Relaxed structures from a DFT study of Si (Fd-3m); in uniaxial strain normal to (110)

They can include metastable forms, forms that only their symmetry keeps from distorting, and reference structures, such as a clean host or a free molecule. Many lattices were held, and may come from another functional.

The crystal (Si), relaxed in r2SCAN with its uniaxial tensile strain held at 1.2% and no other strain:
{"group": "Imma", "cell": {"a": 3.847, "b": 3.893, "c": 5.44}, "sites": [["Si", "4e", 0, 0.25, 0.8757]]}

The crystal (Si), relaxed in r2SCAN with its uniaxial tensile strain held at 3% and no other strain:
{"group": "Imma", "cell": {"a": 3.847, "b": 3.962, "c": 5.44}, "sites": [["Si", "4e", 0, 0.25, 0.8768]]}

The crystal (Si), relaxed in r2SCAN with its uniaxial tensile strain held at 6% and no other strain:
{"group": "Imma", "cell": {"a": 3.847, "b": 4.077, "c": 5.44}, "sites": [["Si", "4e", 0, 0.25, 0.8782]]}

The crystal (Si), relaxed in r2SCAN with its uniaxial tensile strain held at 9% and no other strain:
{"group": "Imma", "cell": {"a": 3.847, "b": 4.193, "c": 5.44}, "sites": [["Si", "4e", 0, 0.25, 0.8792]]}

The crystal (Si), relaxed in r2SCAN with its uniaxial tensile strain held at 12% and no other strain:
{"group": "Imma", "cell": {"a": 3.847, "b": 4.308, "c": 5.44}, "sites": [["Si", "4e", 0, 0.25, 0.8801]]}

The crystal (Si), relaxed in r2SCAN with its uniaxial tensile strain held at 15% and no other strain:
{"group": "Imma", "cell": {"a": 3.847, "b": 4.424, "c": 5.44}, "sites": [["Si", "4e", 0, 0.25, 0.8808]]}

The crystal (Si), relaxed in r2SCAN with its uniaxial tensile strain held at 18% and no other strain:
{"group": "Imma", "cell": {"a": 3.847, "b": 4.539, "c": 5.44}, "sites": [["Si", "4e", 0, 0.25, 0.8812]]}

The crystal (Si), relaxed in r2SCAN with its uniaxial tensile strain held at 21% and no other strain:
{"group": "Imma", "cell": {"a": 3.847, "b": 4.654, "c": 5.44}, "sites": [["Si", "4e", 0, 0.25, 0.8816]]}

The crystal (Si), relaxed in r2SCAN with its uniaxial tensile strain held at 24% and no other strain:
{"group": "Imma", "cell": {"a": 3.847, "b": 4.77, "c": 5.44}, "sites": [["Si", "4e", 0, 0.25, 0.8818]]}

The crystal (Si), relaxed in r2SCAN with its uniaxial tensile strain held at 30% and no other strain:
{"group": "Imma", "cell": {"a": 3.847, "b": 5.001, "c": 5.44}, "sites": [["Si", "4e", 0, 0.25, 0.881]]}

The crystal (Si), relaxed in r2SCAN with its uniaxial tensile strain held at 33% and no other strain:
{"group": "Imma", "cell": {"a": 3.847, "b": 5.116, "c": 5.44}, "sites": [["Si", "4e", 0, 0.25, 0.8802]]}

The crystal (Si), relaxed in r2SCAN with its uniaxial tensile strain held at 27% and no other strain:
{"group": "Imma", "cell": {"a": 3.847, "b": 4.885, "c": 5.44}, "sites": [["Si", "4e", 0, 0.25, 0.881]]}

The crystal (Si), relaxed in PBEsol with its uniaxial tensile strain held at 1.2% and no other strain:
{"group": "Imma", "cell": {"a": 3.844, "b": 3.89, "c": 5.436}, "sites": [["Si", "4e", 0, 0.25, 0.8758]]}

The crystal (Si), relaxed in PBEsol with its uniaxial tensile strain held at 3% and no other strain:
{"group": "Imma", "cell": {"a": 3.844, "b": 3.959, "c": 5.436}, "sites": [["Si", "4e", 0, 0.25, 0.877]]}

The crystal (Si), relaxed in PBEsol with its uniaxial tensile strain held at 6% and no other strain:
{"group": "Imma", "cell": {"a": 3.844, "b": 4.074, "c": 5.436}, "sites": [["Si", "4e", 0, 0.25, 0.8785]]}

The crystal (Si), relaxed in PBEsol with its uniaxial tensile strain held at 9% and no other strain:
{"group": "Imma", "cell": {"a": 3.844, "b": 4.19, "c": 5.436}, "sites": [["Si", "4e", 0, 0.25, 0.8798]]}

The crystal (Si), relaxed in PBEsol with its uniaxial tensile strain held at 12% and no other strain:
{"group": "Imma", "cell": {"a": 3.844, "b": 4.305, "c": 5.436}, "sites": [["Si", "4e", 0, 0.25, 0.8811]]}

The crystal (Si), relaxed in PBEsol with its uniaxial tensile strain held at 15% and no other strain:
{"group": "Imma", "cell": {"a": 3.844, "b": 4.42, "c": 5.436}, "sites": [["Si", "4e", 0, 0.25, 0.8821]]}

The crystal (Si), relaxed in PBEsol with its uniaxial tensile strain held at 18% and no other strain:
{"group": "Imma", "cell": {"a": 3.844, "b": 4.536, "c": 5.436}, "sites": [["Si", "4e", 0, 0.25, 0.8829]]}

The crystal (Si), relaxed in PBEsol with its uniaxial tensile strain held at 21% and no other strain:
{"group": "Imma", "cell": {"a": 3.844, "b": 4.651, "c": 5.436}, "sites": [["Si", "4e", 0, 0.25, 0.8833]]}

The crystal (Si), relaxed in PBEsol with its uniaxial tensile strain held at 24% and no other strain:
{"group": "Imma", "cell": {"a": 3.844, "b": 4.766, "c": 5.436}, "sites": [["Si", "4e", 0, 0.25, 0.8836]]}

The crystal (Si), relaxed in PBEsol with its uniaxial tensile strain held at 30% and no other strain:
{"group": "Imma", "cell": {"a": 3.844, "b": 4.997, "c": 5.436}, "sites": [["Si", "4e", 0, 0.25, 0.8833]]}

The crystal (Si), relaxed in PBEsol with its uniaxial tensile strain held at 33% and no other strain:
{"group": "Imma", "cell": {"a": 3.844, "b": 5.112, "c": 5.436}, "sites": [["Si", "4e", 0, 0.25, 0.8825]]}

The crystal (Si), relaxed in PBEsol with its uniaxial tensile strain held at 27% and no other strain:
{"group": "Imma", "cell": {"a": 3.844, "b": 4.882, "c": 5.436}, "sites": [["Si", "4e", 0, 0.25, 0.8829]]}

The crystal (Si), relaxed in RPBE with its uniaxial tensile strain held at 1.2% and no other strain:
{"group": "Imma", "cell": {"a": 3.887, "b": 3.934, "c": 5.498}, "sites": [["Si", "4e", 0, 0.25, 0.8757]]}

The crystal (Si), relaxed in RPBE with its uniaxial tensile strain held at 3% and no other strain:
{"group": "Imma", "cell": {"a": 3.887, "b": 4.004, "c": 5.498}, "sites": [["Si", "4e", 0, 0.25, 0.8768]]}

The crystal (Si), relaxed in RPBE with its uniaxial tensile strain held at 6% and no other strain:
{"group": "Imma", "cell": {"a": 3.887, "b": 4.121, "c": 5.498}, "sites": [["Si", "4e", 0, 0.25, 0.8781]]}

The crystal (Si), relaxed in RPBE with its uniaxial tensile strain held at 9% and no other strain:
{"group": "Imma", "cell": {"a": 3.887, "b": 4.237, "c": 5.498}, "sites": [["Si", "4e", 0, 0.25, 0.8791]]}

The crystal (Si), relaxed in RPBE with its uniaxial tensile strain held at 12% and no other strain:
{"group": "Imma", "cell": {"a": 3.887, "b": 4.354, "c": 5.498}, "sites": [["Si", "4e", 0, 0.25, 0.8799]]}

The crystal (Si), relaxed in RPBE with its uniaxial tensile strain held at 15% and no other strain:
{"group": "Imma", "cell": {"a": 3.887, "b": 4.471, "c": 5.498}, "sites": [["Si", "4e", 0, 0.25, 0.8806]]}

The crystal (Si), relaxed in RPBE with its uniaxial tensile strain held at 18% and no other strain:
{"group": "Imma", "cell": {"a": 3.887, "b": 4.587, "c": 5.498}, "sites": [["Si", "4e", 0, 0.25, 0.881]]}

The crystal (Si), relaxed in RPBE with its uniaxial tensile strain held at 21% and no other strain:
{"group": "Imma", "cell": {"a": 3.887, "b": 4.704, "c": 5.498}, "sites": [["Si", "4e", 0, 0.25, 0.8812]]}

The crystal (Si), relaxed in RPBE with its uniaxial tensile strain held at 27% and no other strain:
{"group": "Imma", "cell": {"a": 3.887, "b": 4.937, "c": 5.498}, "sites": [["Si", "4e", 0, 0.25, 0.8813]]}

The crystal (Si), relaxed in RPBE with its uniaxial tensile strain held at 30% and no other strain:
{"group": "Imma", "cell": {"a": 3.887, "b": 5.054, "c": 5.498}, "sites": [["Si", "4e", 0, 0.25, 0.8808]]}

The crystal (Si), relaxed in RPBE with its uniaxial tensile strain held at 33% and no other strain:
{"group": "Imma", "cell": {"a": 3.887, "b": 5.17, "c": 5.498}, "sites": [["Si", "4e", 0, 0.25, 0.8801]]}

The crystal (Si), relaxed in RPBE with its uniaxial tensile strain held at 24% and no other strain:
{"group": "Imma", "cell": {"a": 3.887, "b": 4.82, "c": 5.498}, "sites": [["Si", "4e", 0, 0.25, 0.881]]}
